Relaxed structures from a DFT study of Ga on Ti's site in TiO2 (P42/mnm)

They can include metastable forms, forms that only their symmetry keeps from distorting, and reference structures, such as a clean host or a free molecule. Many lattices were held, and may come from another functional. Learned potentials proposed many of the starting structures, and made any amorphous part.

A supercell with the defect (1 Ga, 96 O and 47 Ti atoms, charge -1), relaxed in r2SCAN:
144
Lattice="0 9.1924 8.8595 9.1924 0 -8.8595 0 9.1924 -8.8595" pbc="T T T"
O 7.791 7.791 -14.761
Ti 9.189 9.186 -14.766
O 8.294 10.091 -13.288
Ti 9.186 4.589 -11.812
O 7.792 7.792 -11.813
Ti 4.581 9.178 -11.813
Ti 9.19 9.19 -11.826
O 5.994 10.589 -11.813
O 7.793 12.388 -11.81
O 8.292 5.497 -10.336
Ti 6.896 6.901 -10.338
O 5.493 8.293 -10.335
O 3.698 10.089 -10.338
O 8.292 10.091 -10.334
Ti 6.887 11.476 -10.341
O 5.495 12.887 -10.335
O 8.297 14.684 -10.337
O 7.799 3.196 -8.86
Ti 4.596 4.597 -8.859
O 5.999 6 -8.86
O 3.191 7.796 -8.86
O 7.794 7.794 -8.859
Ti 4.59 9.192 -8.86
O 5.992 10.588 -8.859
O 7.793 12.388 -8.86
Ti 4.601 13.789 -8.86
Ti 9.183 13.77 -8.859
O 7.789 16.98 -8.858
O 8.285 0.91 -7.362
Ti 6.947 2.259 -7.389
O 5.495 3.699 -7.382
O 3.699 5.493 -7.381
O 8.292 5.497 -7.384
Ti 2.251 6.935 -7.389
Ti 6.891 6.9 -7.381
O 0.909 8.283 -7.362
O 5.493 8.293 -7.384
O 3.697 10.089 -7.381
O 8.292 10.091 -7.385
Ti 2.274 11.474 -7.396
Ti 6.896 11.483 -7.377
O 5.495 12.887 -7.384
O 8.296 14.684 -7.382
Ti 6.911 16.1 -7.396
O 5.99 1.401 -5.901
O 3.197 3.196 -5.905
O 7.793 3.205 -5.899
Ti 4.598 4.596 -5.948
Ti 9.188 4.594 -5.906
O 1.401 5.989 -5.899
O 5.997 5.996 -5.905
O 3.203 7.792 -5.9
O 7.793 7.793 -5.907
Ti 4.584 9.186 -5.906
O 1.399 10.592 -5.902
O 5.994 10.59 -5.907
O 3.197 12.39 -5.906
O 7.794 12.39 -5.909
Ti 4.59 13.781 -5.902
O 5.993 15.186 -5.907
O 3.698 0.899 -4.429
Ti 2.309 2.309 -4.421
Ti 6.879 2.317 -4.427
O 0.899 3.698 -4.428
O 5.497 3.697 -4.428
O 3.697 5.496 -4.428
O 8.294 5.495 -4.428
Ti 2.319 6.879 -4.426
Ti 6.888 6.885 -4.421
O 0.899 8.293 -4.427
O 5.495 8.294 -4.429
O 3.697 10.09 -4.431
O 8.294 10.093 -4.433
Ti 2.302 11.495 -4.436
Ti 6.878 11.512 -4.433
O 0.898 12.889 -4.431
O 5.495 12.89 -4.432
O 3.696 14.688 -4.432
O 8.294 14.687 -4.432
Ti 2.313 16.069 -4.431
Ti 6.88 16.072 -4.439
O 5.494 17.486 -4.431
O 3.199 3.199 -2.953
Ti 4.6 4.6 -2.957
O 1.399 5.995 -2.951
O 5.996 5.994 -2.953
O 3.199 7.794 -2.952
O 7.793 7.793 -2.958
Ti 4.612 9.201 -2.953
O 1.4 10.591 -2.952
O 5.99 10.594 -2.96
O 3.196 12.388 -2.955
O 7.792 12.397 -2.96
Ti 0.004 13.788 -2.952
O 1.399 15.18 -2.96
O 5.995 15.189 -2.954
O 3.202 16.983 -2.959
Ti 4.592 13.79 -2.912
Ti 2.283 2.288 -1.461
O 0.896 3.701 -1.478
O 3.698 5.497 -1.476
Ti 2.298 6.899 -1.482
Ti 6.92 6.913 -1.464
O 0.901 8.293 -1.474
O 5.496 8.296 -1.478
O 3.7 10.091 -1.476
O 8.283 10.103 -1.498
Ti 2.302 11.486 -1.479
Ti 6.939 11.451 -1.469
O 0.9 12.887 -1.475
O 5.493 12.892 -1.478
O 3.697 14.686 -1.478
Ti 2.241 16.124 -1.469
O 0.907 17.475 -1.497
Ga 0.001 0.001 0
O 1.404 1.406 -0.001
O 3.195 3.196 0.001
Ti 0.006 4.614 0.001
O 1.4 5.996 0
O 5.998 5.997 -0.001
O 3.201 7.796 0
Ti 0.003 9.193 0
Ti 4.598 9.191 0.001
O 1.399 10.59 0
O 6 10.588 0
O 3.194 12.385 0
O 1.393 15.189 0.001
O 0.895 3.701 1.478
O 3.698 5.497 1.475
Ti 2.305 6.903 1.483
O 0.901 8.293 1.474
O 5.495 8.296 1.479
O 3.699 10.092 1.475
Ti 2.297 11.486 1.481
O 0.9 12.888 1.476
O 1.399 5.996 2.951
O 3.199 7.795 2.953
Ti 0.001 9.19 2.967
Ti 4.611 9.206 2.954
O 1.401 10.592 2.953
Ti 0.009 13.799 2.954
O 0.899 8.294 4.429
Ti 0.001 9.201 5.907
O 1.401 10.594 5.902
